Relaxed structures from a DFT study of W at the coincidence interface of Cu(111) with bcc Ta(110)

They can include metastable forms and reference structures, such as a clean host or a free molecule. Learned potentials proposed many of the starting structures, and made any amorphous part.

A periodic cell (Cu97Ta40W), relaxed in r2SCAN with the first 24 atoms held:
138
Lattice="7.5846 4.379 0 -2.5282 8.7579 0 0.9129 1.7468 23.9855" pbc="T T T"
Ta 0.338 3.872 20.048
Ta 3.619 4.77 20.002
Ta 6.896 5.652 20.015
Ta 4.634 7.392 20.05
Ta -0.975 8.268 20.037
Ta 0.043 10.903 19.997
Ta 3.338 11.817 20.033
Ta 1.357 6.507 20.109
Ta 2.33 9.189 20.098
Ta 5.619 10.016 20.083
Cu 1.108 2.26 22.237
Cu 2.27 4.449 22.222
Cu 5.094 4.63 22.236
Cu 1.385 11.192 22.22
Cu 3.554 6.615 22.31
Cu 6.22 6.824 22.319
Cu 0.084 9.008 22.298
Cu 5.026 13.202 22.303
Cu 4.904 8.844 22.408
Cu 3.815 10.988 22.425
Cu 6.289 11.154 22.401
Cu 7.389 9.021 22.455
Cu 1.112 6.769 22.619
Cu 2.482 8.844 22.604
Cu 2.821 2.07 0.334
Cu 0.266 2.023 0.405
Cu 4.08 4.228 0.394
Cu 6.604 4.215 0.389
Cu -0.955 8.651 0.374
Cu 2.821 10.793 0.412
Cu 5.368 10.82 0.45
Cu 1.532 4.188 0.495
Cu 2.819 6.36 0.549
Cu 5.325 6.398 0.503
Cu 1.545 8.631 0.502
Cu 4.092 8.574 0.504
Cu -1.013 4.219 0.592
Cu 0.262 6.441 0.601
Cu 1.582 1.309 2.459
Cu 2.845 3.482 2.483
Cu 5.37 3.482 2.475
Cu 6.633 5.663 2.494
Cu 4.084 10.039 2.505
Cu 1.562 10.066 2.503
Cu 5.369 12.251 2.481
Cu 0.294 3.463 2.552
Cu 1.542 5.649 2.585
Cu 4.088 5.648 2.551
Cu -0.999 5.665 2.599
Cu 2.797 7.849 2.553
Cu 5.326 7.836 2.59
Cu 0.28 7.876 2.569
Cu 0.332 0.549 4.536
Cu 1.597 2.743 4.549
Cu 4.111 11.474 4.537
Cu 4.117 2.741 4.553
Cu 0.282 4.907 4.634
Cu 2.829 4.917 4.602
Cu 5.378 4.922 4.551
Cu -0.977 7.104 4.629
Cu 1.542 7.095 4.631
Cu 4.056 7.1 4.616
Cu 6.621 7.105 4.593
Cu 0.307 9.309 4.585
Cu 2.822 9.286 4.586
Cu 5.329 9.278 4.643
Cu 0.349 2.005 6.587
Cu 2.871 1.997 6.617
Cu 4.12 4.188 6.612
Cu 5.343 6.372 6.618
Cu 2.856 10.707 6.604
Cu 4.131 12.902 6.565
Cu 1.572 4.185 6.656
Cu 0.29 6.343 6.714
Cu 2.806 6.348 6.711
Cu -0.946 8.548 6.661
Cu 1.568 8.519 6.662
Cu 4.07 8.523 6.72
Cu 6.616 8.539 6.699
Cu 5.355 10.705 6.698
Cu 1.605 9.919 8.649
Cu 2.849 12.126 8.596
Cu 0.354 3.452 8.742
Cu 2.851 3.473 8.653
Cu 4.1 5.638 8.736
W 6.662 5.61 8.659
Cu -0.905 10.023 8.668
Cu 5.372 12.131 8.731
Cu -0.94 5.595 8.805
Cu 1.578 5.613 8.836
Cu 0.321 7.768 8.762
Cu 5.377 7.832 8.792
Cu 4.09 9.955 8.803
Cu 2.839 7.766 8.866
Cu 1.556 11.389 10.551
Cu 5.426 4.698 10.671
Cu 0.227 9.311 10.71
Cu 1.69 2.767 10.808
Cu 6.753 6.952 10.841
Cu -1.014 7.119 10.849
Cu 5.395 13.593 10.795
Cu 0.314 4.778 10.931
Cu 3.026 4.952 10.906
Cu 5.42 9.305 10.928
Cu 3.993 11.322 10.887
Cu 1.465 6.966 10.983
Cu 4.29 7.11 10.959
Cu 2.674 9.148 10.969
Ta 0.902 1.762 13.126
Ta 5.26 5.343 13.118
Ta 0.722 8.742 13.141
Ta 1.744 11.41 13.071
Ta 4.987 12.265 13.147
Ta 1.91 4.374 13.165
Ta -0.311 6.148 13.183
Ta 2.949 7.003 13.2
Ta 6.238 7.956 13.199
Ta 3.971 9.635 13.188
Ta 3.599 4.806 15.42
Ta 6.888 5.701 15.422
Ta -0.953 8.313 15.429
Ta 0.068 10.936 15.386
Ta 3.34 11.831 15.419
Ta 0.319 3.942 15.462
Ta 1.327 6.566 15.483
Ta 4.598 7.436 15.476
Ta 2.334 9.196 15.468
Ta 5.612 10.072 15.474
Ta 0.956 1.724 17.722
Ta 1.964 4.358 17.744
Ta 5.242 5.229 17.726
Ta 1.699 11.358 17.719
Ta 4.995 12.237 17.745
Ta -0.313 6.097 17.8
Ta 2.961 6.991 17.791
Ta 6.255 7.855 17.772
Ta 0.694 8.729 17.77
Ta 3.973 9.617 17.793

A slab (Cu97Ta40W), relaxed in r2SCAN with the first 24 atoms held:
138
Lattice="7.5846 4.379 0 -2.5282 8.7579 0 0 0 34.55" pbc="T T F"
Ta 2.571 2.145 13.294
Ta 0.338 3.872 13.345
Ta 3.619 4.77 13.299
Ta 6.896 5.652 13.312
Ta 4.634 7.392 13.348
Ta -0.975 8.268 13.334
Ta 3.338 11.817 13.331
Ta 1.357 6.507 13.406
Ta 2.33 9.189 13.396
Ta 5.619 10.016 13.38
Cu 1.108 2.26 15.534
Cu 3.913 2.434 15.518
Cu 2.27 4.449 15.52
Cu 5.094 4.63 15.534
Cu 7.554 4.444 15.601
Cu 3.554 6.615 15.607
Cu 6.22 6.824 15.617
Cu 0.084 9.008 15.596
Cu -1.296 6.775 15.698
Cu 4.904 8.844 15.705
Cu 3.815 10.988 15.722
Cu -0.196 4.642 15.753
Cu 1.112 6.769 15.916
Cu 2.482 8.844 15.901
Ta 0.951 1.71 6.493
Ta 4.236 2.575 6.498
Ta 1.96 4.34 6.498
Ta 5.246 5.205 6.493
Ta -0.32 6.085 6.51
Ta 2.973 6.965 6.509
Ta 6.255 7.837 6.503
Ta 0.695 8.708 6.508
Ta 3.989 9.589 6.513
Ta 5.001 12.216 6.501
Ta 2.593 2.144 8.711
Ta 0.313 3.9 8.725
Ta 3.603 4.774 8.712
Ta 6.891 5.649 8.711
Ta 1.327 6.525 8.744
Ta 4.612 7.402 8.734
Ta -0.943 8.272 8.732
Ta 2.341 9.149 8.743
Ta 5.628 10.026 8.745
Ta 3.355 11.776 8.722
Ta 0.955 1.705 11.029
Ta 4.231 2.58 11.037
Ta 1.963 4.341 11.039
Ta 5.242 5.212 11.032
Ta -0.312 6.075 11.095
Ta 2.966 6.973 11.077
Ta 6.253 7.835 11.065
Ta 0.702 8.706 11.076
Ta 3.981 9.597 11.087
Ta 5.003 12.217 11.054
Cu 3.724 3.844 17.626
Cu -0.076 1.616 17.685
Cu 2.474 1.671 17.659
Cu 1.167 3.799 17.705
Cu 6.255 3.816 17.701
Cu 4.98 6 17.693
Cu -1.311 8.219 17.736
Cu 2.444 5.966 17.787
Cu 3.726 8.139 17.842
Cu 6.23 8.174 17.793
Cu 2.457 10.405 17.784
Cu 5 10.359 17.798
Cu -0.109 5.996 17.877
Cu 1.171 8.217 17.883
Cu 1.202 0.915 19.782
Cu -0.064 3.082 19.811
Cu 2.468 3.105 19.765
Cu 4.986 3.107 19.787
Cu 1.191 5.262 19.846
Cu 3.733 5.275 19.8
Cu 6.26 5.284 19.784
Cu 1.176 9.687 19.839
Cu 3.707 9.651 19.847
Cu 4.98 11.853 19.807
Cu -1.356 5.26 19.88
Cu 2.444 7.45 19.875
Cu 4.986 7.446 19.851
Cu -0.094 7.47 19.88
Cu 1.198 2.37 21.865
Cu 3.718 2.379 21.873
Cu -0.072 4.549 21.903
Cu 2.463 4.553 21.882
Cu 4.994 4.556 21.865
Cu 7.514 4.559 21.869
Cu -1.354 6.74 21.913
Cu 1.181 6.734 21.92
Cu 3.716 6.734 21.904
Cu 6.254 6.741 21.89
Cu -0.083 8.942 21.897
Cu 2.437 8.933 21.899
Cu 4.968 8.922 21.915
Cu 3.712 11.121 21.883
Cu -0.067 1.635 23.948
Cu 2.45 1.636 23.949
Cu 3.721 3.819 23.941
Cu 6.249 3.817 23.943
Cu 1.199 3.824 23.951
Cu -0.081 6.013 23.971
Cu 2.451 6.007 23.966
Cu 4.984 5.999 23.96
Cu -1.347 8.205 23.961
Cu 1.175 8.202 23.963
Cu 3.703 8.197 23.966
Cu 6.248 8.201 23.968
Cu 2.444 10.392 23.95
Cu 4.972 10.389 23.968
Cu 1.192 0.895 26.02
Cu -0.041 3.088 26.033
Cu 2.458 3.079 26.008
Cu 4.979 3.107 26.006
Cu -1.326 5.309 26.044
Cu 1.183 5.282 26.021
Cu 3.687 5.256 26.031
Cu 6.271 5.258 26.026
Cu -0.088 7.489 26.024
Cu 2.409 7.468 26.037
Cu 1.181 9.674 26.017
Cu 3.695 9.692 26.032
Cu 4.98 11.84 26.02
W 4.976 7.47 26.136
Cu 1.21 2.356 28.073
Cu 3.719 2.363 28.06
Cu 2.43 4.54 28.067
Cu 4.978 4.546 28.063
Cu 7.528 4.549 28.074
Cu -0.078 4.554 28.082
Cu 1.161 6.732 28.078
Cu -1.345 6.764 28.085
Cu -0.072 8.932 28.075
Cu 2.444 8.94 28.07
Cu 3.713 11.148 28.07
Cu 3.68 6.725 28.174
Cu 6.269 6.727 28.173
Cu 4.973 8.961 28.178

A slab (Cu98Ta40W), relaxed in r2SCAN with the first 24 atoms held:
139
Lattice="7.5846 4.379 0 -2.5282 8.7579 0 0 0 34.55" pbc="T T F"
Ta 2.571 2.145 13.294
Ta 0.338 3.872 13.345
Ta 3.619 4.77 13.299
Ta 6.896 5.652 13.312
Ta 4.634 7.392 13.348
Ta -0.975 8.268 13.334
Ta 3.338 11.817 13.331
Ta 1.357 6.507 13.406
Ta 2.33 9.189 13.396
Ta 5.619 10.016 13.38
Cu 1.108 2.26 15.534
Cu 3.913 2.434 15.518
Cu 2.27 4.449 15.52
Cu 5.094 4.63 15.534
Cu 7.554 4.444 15.601
Cu 3.554 6.615 15.607
Cu 6.22 6.824 15.617
Cu 0.084 9.008 15.596
Cu -1.296 6.775 15.698
Cu 4.904 8.844 15.705
Cu 3.815 10.988 15.722
Cu -0.196 4.642 15.753
Cu 1.112 6.769 15.916
Cu 2.482 8.844 15.901
W 5.627 10.027 4.837
Ta 0.996 1.728 6.44
Ta 5.199 5.19 6.441
Ta 6.249 7.851 6.371
Ta 5.005 12.203 6.37
Ta 4.206 2.615 6.455
Ta 1.99 4.303 6.455
Ta 2.961 6.891 6.468
Ta 0.706 8.785 6.467
Ta -0.229 6.121 6.578
Ta 3.898 9.553 6.579
Ta 6.89 5.649 8.634
Ta 2.6 2.149 8.707
Ta 0.309 3.885 8.704
Ta 3.595 4.769 8.708
Ta 4.616 7.388 8.708
Ta -0.947 8.286 8.706
Ta 3.358 11.791 8.701
Ta 1.353 6.528 8.781
Ta 2.315 9.146 8.779
Ta 5.627 10.026 8.823
Ta 0.952 1.706 11.009
Ta 4.236 2.584 11.03
Ta 1.958 4.337 11.032
Ta 5.244 5.213 11.012
Ta 5 12.214 11.046
Ta -0.314 6.072 11.088
Ta 2.975 6.972 11.076
Ta 6.253 7.839 11.055
Ta 0.694 8.705 11.075
Ta 3.984 9.601 11.082
Cu 3.725 3.844 17.624
Cu -0.077 1.615 17.683
Cu 2.477 1.67 17.659
Cu 1.169 3.799 17.704
Cu 6.255 3.813 17.701
Cu 4.982 6.001 17.69
Cu -1.311 8.219 17.736
Cu 2.442 5.965 17.79
Cu 3.727 8.139 17.84
Cu 6.23 8.173 17.793
Cu 2.456 10.407 17.786
Cu 4.999 10.358 17.796
Cu -0.107 5.995 17.875
Cu 1.17 8.217 17.88
Cu 1.205 0.915 19.777
Cu -0.062 3.079 19.809
Cu 2.472 3.103 19.762
Cu 4.986 3.107 19.794
Cu 3.734 5.273 19.797
Cu 6.261 5.281 19.781
Cu 3.708 9.65 19.846
Cu 1.182 9.68 19.844
Cu 4.982 11.851 19.805
Cu -1.355 5.256 19.877
Cu 1.19 5.259 19.85
Cu 2.446 7.449 19.873
Cu 4.988 7.444 19.851
Cu -0.093 7.467 19.877
Cu 1.205 2.369 21.862
Cu 3.723 2.378 21.875
Cu -0.075 4.544 21.906
Cu 2.464 4.552 21.878
Cu 4.994 4.56 21.868
Cu 7.52 4.559 21.862
Cu -1.352 6.739 21.908
Cu 1.181 6.734 21.917
Cu 3.718 6.733 21.902
Cu 6.257 6.739 21.886
Cu -0.079 8.939 21.895
Cu 2.445 8.931 21.907
Cu 4.97 8.922 21.912
Cu 3.716 11.126 21.881
Cu -0.064 1.631 23.94
Cu 2.459 1.635 23.947
Cu 1.196 3.817 23.949
Cu 3.726 3.823 23.946
Cu 6.252 3.822 23.941
Cu -0.081 6.004 23.969
Cu 2.454 6.003 23.961
Cu 4.987 6.006 23.953
Cu -1.34 8.199 23.954
Cu 1.184 8.196 23.966
Cu 3.712 8.192 23.966
Cu 6.244 8.193 23.962
Cu 2.453 10.39 23.953
Cu 4.975 10.384 23.962
Cu 1.192 0.904 26.008
Cu -0.073 3.091 26.009
Cu 2.457 3.094 26.009
Cu 4.985 3.094 26.007
Cu -1.344 5.279 26.021
Cu 1.187 5.279 26.017
Cu 3.719 5.282 26.013
Cu 6.25 5.282 26.006
Cu -0.079 7.47 26.021
Cu 2.448 7.468 26.021
Cu 4.979 7.469 26.018
Cu 1.188 9.662 26.014
Cu 3.712 9.659 26.018
Cu 4.98 11.85 26.012
Cu 1.19 2.366 28.05
Cu 3.718 2.366 28.052
Cu -0.077 4.553 28.058
Cu 2.453 4.554 28.054
Cu 4.983 4.555 28.05
Cu 7.51 4.555 28.05
Cu -1.342 6.744 28.06
Cu 1.186 6.743 28.062
Cu 3.715 6.743 28.059
Cu 6.245 6.744 28.052
Cu -0.076 8.934 28.057
Cu 2.45 8.933 28.061
Cu 4.978 8.932 28.061
Cu 3.716 11.123 28.055

A slab (Cu97Ta40W, net moment 0.9 μB), relaxed in r2SCAN with the first 24 atoms held:
138
Lattice="7.5846 4.379 0 -2.5282 8.7579 0 0 0 34.55" pbc="T T F"
Ta 2.571 2.145 13.294
Ta 0.338 3.872 13.345
Ta 3.619 4.77 13.299
Ta 6.896 5.652 13.312
Ta 4.634 7.392 13.348
Ta -0.975 8.268 13.334
Ta 3.338 11.817 13.331
Ta 1.357 6.507 13.406
Ta 2.33 9.189 13.396
Ta 5.619 10.016 13.38
Cu 1.108 2.26 15.534
Cu 3.913 2.434 15.518
Cu 2.27 4.449 15.52
Cu 5.094 4.63 15.534
Cu 7.554 4.444 15.601
Cu 3.554 6.615 15.607
Cu 6.22 6.824 15.617
Cu 0.084 9.008 15.596
Cu -1.296 6.775 15.698
Cu 4.904 8.844 15.705
Cu 3.815 10.988 15.722
Cu -0.196 4.642 15.753
Cu 1.112 6.769 15.916
Cu 2.482 8.844 15.901
Ta 0.951 1.711 6.494
Ta 4.236 2.576 6.498
Ta 1.959 4.341 6.498
Ta 5.245 5.207 6.495
Ta -0.319 6.086 6.51
Ta 2.972 6.966 6.509
Ta 6.254 7.838 6.503
Ta 0.694 8.709 6.508
Ta 3.988 9.589 6.51
Ta 4.999 12.217 6.502
Ta 2.593 2.144 8.712
Ta 0.313 3.9 8.725
Ta 3.601 4.774 8.713
Ta 6.89 5.649 8.712
Ta 1.326 6.525 8.744
Ta 4.611 7.402 8.734
Ta -0.944 8.272 8.732
Ta 2.342 9.149 8.742
Ta 5.627 10.026 8.744
Ta 3.355 11.776 8.721
Ta 0.955 1.706 11.03
Ta 4.232 2.579 11.037
Ta 1.962 4.342 11.04
Ta 5.24 5.213 11.033
Ta -0.312 6.076 11.095
Ta 2.966 6.974 11.077
Ta 6.253 7.835 11.064
Ta 0.701 8.704 11.075
Ta 3.982 9.597 11.086
Ta 5.002 12.217 11.054
Cu 3.727 3.844 17.626
Cu -0.077 1.616 17.684
Cu 2.478 1.67 17.66
Cu 1.167 3.8 17.703
Cu 6.256 3.815 17.704
Cu 4.982 6.001 17.69
Cu -1.31 8.218 17.738
Cu 2.442 5.965 17.791
Cu 3.73 8.14 17.839
Cu 6.232 8.173 17.793
Cu 2.458 10.406 17.784
Cu 5 10.358 17.796
Cu -0.106 5.996 17.876
Cu 1.171 8.217 17.882
Cu 1.206 0.915 19.779
Cu -0.06 3.08 19.811
Cu 2.47 3.104 19.76
Cu 4.986 3.105 19.791
Cu 3.734 5.272 19.796
Cu 6.262 5.282 19.784
Cu 1.183 9.682 19.844
Cu 3.709 9.65 19.846
Cu 4.983 11.85 19.808
Cu -1.352 5.257 19.876
Cu 1.191 5.261 19.854
Cu 4.99 7.444 19.851
Cu -0.092 7.469 19.88
Cu 2.45 7.451 19.87
Cu 1.202 2.366 21.869
Cu 3.716 2.38 21.873
Cu -0.072 4.545 21.907
Cu 2.463 4.55 21.883
Cu 4.994 4.552 21.863
Cu 7.52 4.556 21.867
Cu -1.348 6.739 21.909
Cu 1.188 6.737 21.916
Cu 3.721 6.728 21.902
Cu 6.259 6.735 21.888
Cu -0.077 8.941 21.902
Cu 2.444 8.931 21.906
Cu 4.971 8.921 21.907
Cu 3.715 11.124 21.881
Cu 6.249 3.817 23.946
Cu 4.988 5.996 23.947
Cu 6.249 8.191 23.948
Cu 2.441 10.396 23.946
Cu 4.975 10.392 23.95
Cu -0.067 1.626 23.953
Cu 2.453 1.639 23.958
Cu 1.192 3.817 23.961
Cu 3.721 3.824 23.95
Cu -0.069 6.011 23.961
Cu 2.456 6.004 23.97
Cu -1.338 8.201 23.965
Cu 1.186 8.199 23.974
Cu 3.706 8.192 23.951
Cu 1.189 0.904 26.028
Cu -0.081 3.088 26.024
Cu 2.455 3.095 26.023
Cu 4.981 3.087 26.016
Cu -1.333 5.282 25.994
Cu 1.194 5.28 26.029
Cu 3.722 5.277 26.023
Cu 6.248 5.27 26.021
Cu -0.072 7.467 26.03
Cu 2.455 7.467 26.038
Cu 4.979 7.46 25.994
Cu 1.183 9.656 26.023
Cu 3.705 9.661 25.994
Cu 4.981 11.845 26.026
Cu 1.182 2.352 28.07
Cu 3.719 2.37 28.07
Cu 2.462 4.531 28.069
Cu 7.51 4.525 28.075
Cu -0.045 4.552 28.105
Cu 4.98 4.568 28.072
Cu 1.19 6.739 28.09
Cu 3.696 6.721 28.109
Cu 6.257 6.713 28.1
Cu -1.312 6.753 28.107
Cu -0.083 8.948 28.07
Cu 2.421 8.934 28.111
W 4.982 8.929 28.06
Cu 3.698 11.139 28.103

A slab (Cu97Ta40W), relaxed in r2SCAN with the first 24 atoms held:
138
Lattice="7.5846 4.379 0 -2.5282 8.7579 0 0 0 34.55" pbc="T T F"
Ta 2.571 2.145 13.294
Ta 0.338 3.872 13.345
Ta 3.619 4.77 13.299
Ta 6.896 5.652 13.312
Ta 4.634 7.392 13.348
Ta -0.975 8.268 13.334
Ta 3.338 11.817 13.331
Ta 1.357 6.507 13.406
Ta 2.33 9.189 13.396
Ta 5.619 10.016 13.38
Cu 1.108 2.26 15.534
Cu 3.913 2.434 15.518
Cu 2.27 4.449 15.52
Cu 5.094 4.63 15.534
Cu 7.554 4.444 15.601
Cu 3.554 6.615 15.607
Cu 6.22 6.824 15.617
Cu 0.084 9.008 15.596
Cu -1.296 6.775 15.698
Cu 4.904 8.844 15.705
Cu 3.815 10.988 15.722
Cu -0.196 4.642 15.753
Cu 1.112 6.769 15.916
Cu 2.482 8.844 15.901
W 4.61 7.401 4.832
Ta 4.19 2.56 6.444
Ta 5.236 5.223 6.364
Ta 3.992 9.576 6.375
Ta 5.042 12.234 6.448
Ta 0.981 1.673 6.452
Ta 1.947 4.265 6.458
Ta -0.308 6.16 6.471
Ta 0.665 8.747 6.464
Ta 2.884 6.931 6.577
Ta 6.343 7.874 6.571
Ta 3.353 11.777 8.643
Ta 2.585 2.14 8.707
Ta 3.603 4.761 8.688
Ta 6.887 5.636 8.692
Ta -0.939 8.278 8.727
Ta 2.345 9.166 8.721
Ta 5.62 10.04 8.717
Ta 0.34 3.906 8.764
Ta 1.299 6.525 8.781
Ta 4.613 7.402 8.813
Ta 0.951 1.701 11.023
Ta 4.236 2.578 11.015
Ta 1.971 4.341 11.041
Ta 5.241 5.215 11.025
Ta 4.997 12.216 11.033
Ta -0.32 6.079 11.093
Ta 2.969 6.977 11.072
Ta 6.251 7.833 11.059
Ta 0.705 8.71 11.067
Ta 3.981 9.594 11.077
Cu 3.727 3.845 17.624
Cu -0.076 1.616 17.683
Cu 2.478 1.67 17.66
Cu 1.169 3.799 17.704
Cu 6.257 3.815 17.701
Cu 4.982 6.002 17.691
Cu -1.31 8.219 17.736
Cu 2.443 5.965 17.791
Cu 3.728 8.14 17.841
Cu 6.231 8.173 17.792
Cu 2.458 10.407 17.787
Cu 5.001 10.359 17.796
Cu -0.107 5.995 17.876
Cu 1.171 8.217 17.881
Cu 1.207 0.915 19.775
Cu -0.061 3.081 19.808
Cu 2.475 3.104 19.761
Cu 4.99 3.11 19.793
Cu 3.736 5.275 19.797
Cu 6.263 5.283 19.78
Cu 1.184 9.681 19.843
Cu 3.71 9.651 19.85
Cu 4.984 11.852 19.806
Cu -1.353 5.257 19.878
Cu 1.191 5.259 19.852
Cu 4.988 7.446 19.854
Cu -0.092 7.467 19.877
Cu 2.446 7.45 19.874
Cu 1.209 2.369 21.856
Cu 3.73 2.378 21.873
Cu -0.074 4.542 21.908
Cu 2.468 4.551 21.877
Cu 4.998 4.563 21.867
Cu 7.523 4.561 21.858
Cu -1.352 6.737 21.909
Cu 1.181 6.732 21.917
Cu 3.719 6.735 21.904
Cu 6.259 6.742 21.887
Cu -0.076 8.938 21.893
Cu 2.448 8.929 21.91
Cu 4.973 8.923 21.92
Cu 3.72 11.126 21.884
Cu -0.059 1.634 23.936
Cu 2.467 1.635 23.939
Cu 1.199 3.815 23.945
Cu 3.733 3.825 23.94
Cu 6.258 3.826 23.938
Cu -1.339 8.199 23.949
Cu -0.086 5.999 23.968
Cu 2.453 6.003 23.959
Cu 4.989 6.014 23.952
Cu 1.185 8.193 23.964
Cu 3.716 8.194 23.977
Cu 6.243 8.195 23.975
Cu 2.462 10.387 23.953
Cu 4.978 10.382 23.975
Cu 1.199 0.907 25.996
Cu -0.077 3.098 26.008
Cu 2.463 3.098 25.998
Cu 4.989 3.092 25.995
Cu 1.188 5.283 26.004
Cu 3.727 5.284 26.003
Cu 6.253 5.286 25.991
Cu -0.075 7.466 26.009
Cu 2.462 7.474 26.02
Cu 1.195 9.663 26.003
Cu 4.984 11.844 26.011
Cu -1.362 5.268 26.061
Cu 4.983 7.494 26.054
Cu 3.736 9.65 26.055
Cu 1.198 2.367 28.042
Cu 3.725 2.366 28.044
Cu -0.045 4.553 28.025
Cu 4.984 4.564 28.047
Cu 7.519 4.553 28.048
Cu 3.705 6.724 28.028
Cu 6.266 6.723 28.018
Cu -1.324 6.768 28.029
Cu 2.43 8.932 28.028
Cu 3.708 11.149 28.022
Cu 2.464 4.548 28.052
Cu 1.189 6.743 28.058
Cu -0.075 8.944 28.054
